Relaxed structures: I-42d CuAlTe2(001) on I41/amd HfSiO4(110)

3 cells of CuAlTe2(001) on 4 of HfSiO4(110), with [010] along [001]; the film is strained by +2.7% and −0.9% in the plane and −1.1% along its normal. The learned potential PET-MAD placed the film on the substrate, for up to three pairs of terminations. DFT then relaxed up to 6 Å on each side of the interface, with the rest of the substrate held and the rest of the film rigid, and the same atoms of each slab alone.

The interface (21 Al, 21 Cu, 32 Hf, 128 O, 32 Si and 42 Te atoms), relaxed in r2SCAN+rVV10:
276
Lattice="3.2248 5.0152 0 -15.5995 10.0304 0 0 0 56" pbc="T T F"
O -0.925 3.926 6.74
O -8.725 8.941 6.74
O -3.213 8.941 6.74
O -11.013 13.956 6.74
O -1.344 1.078 6.756
O -9.144 6.093 6.756
O -3.632 6.093 6.756
O -11.432 11.109 6.756
Si -1.143 2.507 7.537
Si -8.943 7.522 7.537
Si -3.43 7.522 7.537
Si -11.23 12.537 7.537
Hf -5.045 5.013 7.798
Hf 0.467 5.013 7.798
Hf -12.845 10.029 7.798
Hf -7.333 10.029 7.798
O -2.492 2.213 8.489
O 0.192 2.814 8.507
O -10.292 7.228 8.489
O -4.78 7.228 8.489
O -7.608 7.83 8.507
O -2.095 7.83 8.507
O -12.58 12.243 8.489
O -9.895 12.845 8.507
O -3.614 4.593 9.194
O 1.898 4.593 9.194
O -6.482 5.442 9.183
O -0.97 5.442 9.183
O -11.414 9.609 9.194
O -5.902 9.609 9.194
O -14.282 10.457 9.183
O -8.77 10.457 9.183
Si -0.001 0.001 10.038
Hf -3.9 2.509 10.005
Hf 1.612 2.509 10.005
Si -7.801 5.016 10.038
Si -2.289 5.016 10.038
Hf -11.7 7.524 10.005
Hf -6.188 7.524 10.005
Si -10.088 10.031 10.038
O -0.131 1.361 10.895
O -2.152 3.653 10.89
O -7.931 6.377 10.895
O -2.419 6.377 10.895
O -9.952 8.668 10.89
O -4.44 8.668 10.89
O -10.219 11.392 10.895
O -12.239 13.683 10.89
O -4.907 3.651 11.486
O 0.606 3.651 11.486
O -5.18 6.379 11.483
O 0.333 6.379 11.483
O -12.707 8.666 11.486
O -7.194 8.666 11.486
O -12.979 11.394 11.483
O -7.467 11.394 11.483
Hf -1.144 2.508 12.347
Si -5.044 5.015 12.347
Si 0.469 5.015 12.347
Hf -8.944 7.523 12.347
Hf -3.431 7.523 12.347
Si -12.843 10.03 12.347
Si -7.331 10.03 12.347
Hf -11.231 12.538 12.347
O -6.348 4.573 13.206
O -0.835 4.574 13.206
O -3.74 5.457 13.206
O 1.773 5.457 13.206
O -14.147 9.589 13.206
O -8.635 9.589 13.206
O -11.539 10.472 13.206
O -6.027 10.472 13.206
O 0.308 2.066 13.808
O -2.596 2.949 13.808
O -7.491 7.081 13.808
O -1.979 7.081 13.808
O -10.396 7.965 13.808
O -4.883 7.965 13.808
O -9.779 12.096 13.808
O -12.683 12.98 13.808
Hf 0 0 14.666
Si -3.9 2.508 14.666
Si 1.612 2.508 14.666
Hf -7.8 5.015 14.666
Hf -2.288 5.015 14.666
Si -11.7 7.523 14.666
Si -6.187 7.523 14.666
Hf -10.087 10.03 14.666
O -4.039 3.877 15.524
O 1.473 3.877 15.524
O -6.048 6.153 15.524
O -0.536 6.153 15.524
O -11.839 8.893 15.524
O -6.327 8.893 15.524
O -13.848 11.168 15.524
O -8.336 11.168 15.524
O -1.005 1.138 16.126
O -1.283 3.877 16.126
O -8.804 6.153 16.126
O -3.292 6.153 16.126
O -9.083 8.893 16.126
O -3.571 8.893 16.126
O -11.092 11.168 16.126
O -11.37 13.908 16.126
Si -1.144 2.508 16.984
Hf -5.044 5.015 16.984
Hf 0.469 5.015 16.984
Si -8.944 7.523 16.984
Si -3.431 7.523 16.984
Hf -12.843 10.03 16.984
Hf -7.331 10.03 16.984
Si -11.231 12.538 16.984
O -2.448 2.066 17.842
O 0.16 2.949 17.842
O -10.248 7.081 17.842
O -4.735 7.081 17.842
O -7.64 7.965 17.842
O -2.127 7.965 17.842
O -12.535 12.096 17.842
O -9.927 12.98 17.842
O -3.592 4.574 18.444
O 1.921 4.574 18.444
O -6.496 5.457 18.444
O -0.984 5.457 18.444
O -11.391 9.589 18.444
O -5.879 9.589 18.444
O -14.296 10.472 18.444
O -8.783 10.472 18.444
Si 0 0 19.302
Hf -3.9 2.508 19.302
Hf 1.612 2.508 19.302
Si -7.8 5.015 19.302
Si -2.288 5.015 19.302
Hf -11.7 7.523 19.302
Hf -6.187 7.523 19.302
Si -10.087 10.03 19.302
O -0.138 1.365 20.166
O -2.15 3.65 20.166
O -7.938 6.38 20.169
O -2.425 6.38 20.166
O -9.95 8.665 20.169
O -4.438 8.665 20.166
O -10.226 11.395 20.169
O -12.237 13.681 20.17
O -4.903 3.651 20.759
O 0.608 3.653 20.757
O -5.184 6.378 20.758
O 0.327 6.38 20.76
O -12.703 8.666 20.764
O -7.191 8.667 20.764
O -12.985 11.394 20.765
O -7.473 11.394 20.763
Hf -1.144 2.509 21.634
Si -5.041 5.015 21.609
Si 0.466 5.016 21.609
Hf -8.945 7.524 21.641
Hf -3.432 7.521 21.634
Si -12.844 10.03 21.616
Si -7.332 10.031 21.616
Hf -11.23 12.537 21.642
O -6.365 4.586 22.455
O -0.856 4.586 22.455
O -3.717 5.444 22.453
O 1.79 5.445 22.455
O -14.167 9.6 22.464
O -8.655 9.601 22.465
O -11.522 10.459 22.465
O -6.008 10.461 22.462
O 0.268 2.198 23.142
O -2.552 2.823 23.149
O -2.021 7.207 23.144
O -4.842 7.832 23.146
O -7.531 7.213 23.158
O -10.357 7.831 23.156
O -9.82 12.227 23.158
O -12.644 12.848 23.158
Hf -7.79 5.019 23.853
Hf -2.288 5.014 23.854
Hf 3.216 5.013 23.854
Hf -10.09 10.029 23.864
Si -3.902 2.51 24.093
Si 1.603 2.513 24.102
Si -6.179 7.52 24.104
Si -8.475 12.536 24.113
O -3.74 3.947 24.863
O 1.782 3.947 24.879
O -6.358 6.085 24.879
O -0.844 6.091 24.868
O -11.512 8.951 24.894
O -5.988 8.953 24.886
O -14.191 11.114 24.89
O -8.663 11.103 24.894
Te -2.272 5.118 27.806
Te -7.523 8.576 27.799
Te -12.582 11.665 27.759
Cu -3.567 4.452 29.808
Al -0.895 5.077 29.831
Cu -8.763 7.801 29.804
Al -6.159 8.407 29.829
Cu -13.935 11.16 29.775
Al -11.266 11.756 29.826
Te 0.303 3.045 31.017
Te -4.921 6.394 31.018
Te -10.105 9.733 31.055
Te -11.117 14.037 31.14
Te -0.72 7.339 31.166
Te -5.92 10.679 31.152
Al -1.77 2.626 32.613
Al -6.983 5.968 32.614
Cu -2.857 6.818 32.553
Al -12.184 9.314 32.617
Cu -8.038 10.165 32.561
Cu -13.235 13.508 32.55
Te -2.291 4.777 34.073
Te 1.878 5.509 34.071
Te -7.491 8.12 34.073
Te -3.322 8.852 34.071
Te -12.691 11.464 34.073
Te -8.521 12.196 34.071
Al -4.42 4.308 35.55
Cu -0.207 5.147 35.55
Al -9.619 7.651 35.55
Cu -5.407 8.491 35.55
Al -14.819 10.995 35.55
Cu -10.607 11.834 35.55
Te 0.267 3.082 37.028
Te -4.933 6.425 37.028
Te -0.677 7.212 37.031
Te -10.132 9.769 37.028
Te -5.877 10.555 37.031
Te -11.077 13.899 37.031
Cu -1.813 2.638 38.489
Cu -7.012 5.982 38.489
Al -2.805 6.817 38.523
Cu -12.212 9.325 38.489
Al -8.005 10.161 38.523
Al -13.205 13.504 38.523
Te -2.334 4.673 39.985
Te 1.921 5.613 39.988
Te -7.534 8.017 39.985
Te -3.279 8.956 39.988
Te -12.734 11.36 39.985
Te -8.479 12.3 39.988
Cu -4.419 4.312 41.464
Al -0.207 5.144 41.465
Cu -9.619 7.655 41.464
Al -5.407 8.487 41.465
Cu -14.819 10.999 41.464
Al -10.607 11.831 41.465
Te 0.31 3.033 42.945
Te -4.889 6.376 42.945
Te -0.72 7.261 42.943
Te -10.089 9.72 42.945
Te -5.92 10.604 42.943
Te -11.12 13.948 42.943
Al -1.797 2.648 44.426
Al -6.997 5.991 44.426
Cu -2.814 6.825 44.441
Al -12.197 9.334 44.426
Cu -8.014 10.168 44.441
Cu -13.214 13.512 44.441
Te -2.308 4.75 45.915
Te 1.771 5.534 45.924
Te -7.508 8.094 45.915
Te -3.428 8.878 45.924
Te -12.708 11.437 45.915
Te -8.628 12.221 45.924
Al -4.33 3.604 47.145
Al -9.53 6.948 47.145
Al -14.73 10.291 47.145
Cu -0.41 6.012 47.24
Cu -5.61 9.356 47.24
Cu -10.81 12.699 47.24
Te -1.031 7.337 49.231
Te -6.231 10.681 49.231
Te -11.431 14.024 49.231

The strained slab of I-42d CuAlTe2(001) alone (21 Al, 21 Cu and 42 Te atoms), relaxed in r2SCAN+rVV10:
84
Lattice="3.2248 5.0152 0 -15.5995 10.0304 0 0 0 34.56" pbc="T T F"
Te -2.249 5.113 6.558
Te -7.448 8.46 6.559
Te -12.649 11.8 6.559
Cu -3.549 4.471 8.566
Al -0.911 5.075 8.607
Cu -8.747 7.812 8.565
Al -6.111 8.418 8.608
Cu -13.949 11.157 8.567
Al -11.311 11.761 8.608
Te 0.291 3.051 9.803
Te -4.909 6.394 9.803
Te -10.109 9.737 9.803
Te -0.717 7.35 9.922
Te -5.916 10.693 9.923
Te -11.116 14.037 9.923
Cu -2.841 6.821 11.323
Cu -8.042 10.164 11.323
Cu -13.241 13.507 11.323
Al -1.78 2.627 11.388
Al -6.979 5.971 11.388
Al -12.179 9.314 11.388
Te -2.29 4.778 12.844
Te 1.88 5.51 12.841
Te -7.49 8.121 12.844
Te -3.32 8.853 12.841
Te -12.69 11.465 12.844
Te -8.52 12.197 12.841
Al -4.418 4.309 14.32
Cu -0.206 5.148 14.32
Al -9.618 7.652 14.32
Cu -5.405 8.492 14.32
Al -14.818 10.996 14.32
Cu -10.605 11.835 14.32
Te 0.269 3.083 15.799
Te -4.931 6.426 15.799
Te -0.676 7.213 15.801
Te -10.131 9.77 15.799
Te -5.875 10.556 15.801
Te -11.075 13.9 15.801
Cu -1.811 2.639 17.26
Cu -7.011 5.982 17.26
Al -2.804 6.818 17.293
Cu -12.211 9.326 17.26
Al -8.003 10.162 17.293
Al -13.203 13.505 17.293
Te -2.332 4.674 18.756
Te 1.923 5.614 18.758
Te -7.532 8.017 18.756
Te -3.277 8.957 18.758
Te -12.732 11.361 18.756
Te -8.477 12.301 18.758
Cu -4.418 4.313 20.235
Al -0.206 5.145 20.235
Cu -9.618 7.656 20.235
Al -5.406 8.488 20.235
Cu -14.818 10.999 20.235
Al -10.605 11.832 20.235
Te 0.312 3.034 21.716
Te -4.888 6.377 21.716
Te -0.719 7.262 21.713
Te -10.088 9.72 21.716
Te -5.919 10.605 21.713
Te -11.118 13.949 21.713
Al -1.796 2.648 23.196
Al -6.996 5.992 23.196
Cu -2.812 6.826 23.212
Al -12.195 9.335 23.196
Cu -8.012 10.169 23.212
Cu -13.212 13.513 23.212
Te -2.307 4.751 24.686
Te 1.773 5.535 24.694
Te -7.507 8.095 24.686
Te -3.427 8.879 24.694
Te -12.707 11.438 24.686
Te -8.627 12.222 24.694
Al -4.328 3.605 25.915
Al -9.528 6.949 25.915
Al -14.728 10.292 25.915
Cu -0.408 6.013 26.01
Cu -5.608 9.357 26.01
Cu -10.808 12.7 26.01
Te -1.03 7.338 28.001
Te -6.23 10.681 28.001
Te -11.429 14.025 28.001
